Relaxed surfaces of ReCZr2N (P4/nmm)

Miller indices refer to the conventional cell with roughly a = 3.2 Å, c = 12.2 Å. A slab's termination, or an adsorbate's site, needn't be the most stable one. Unless it was free, the lattice is the bulk crystal's, which may come from another functional.

A (001) slab (2 C, 2 N, 2 Re and 4 Zr atoms), relaxed in PBEsol:
10
Lattice="3.227 0 0 0 3.227 0 0 0 24.9765" pbc="T T F"
N 0 1.614 7.509
Zr 1.614 0 7.632
C 1.614 0 9.745
Zr 0 1.614 9.851
Re 1.614 0 11.807
Re 0 1.614 13.169
Zr 1.614 0 15.125
C 0 1.614 15.232
Zr 0 1.614 17.344
N 1.614 0 17.467
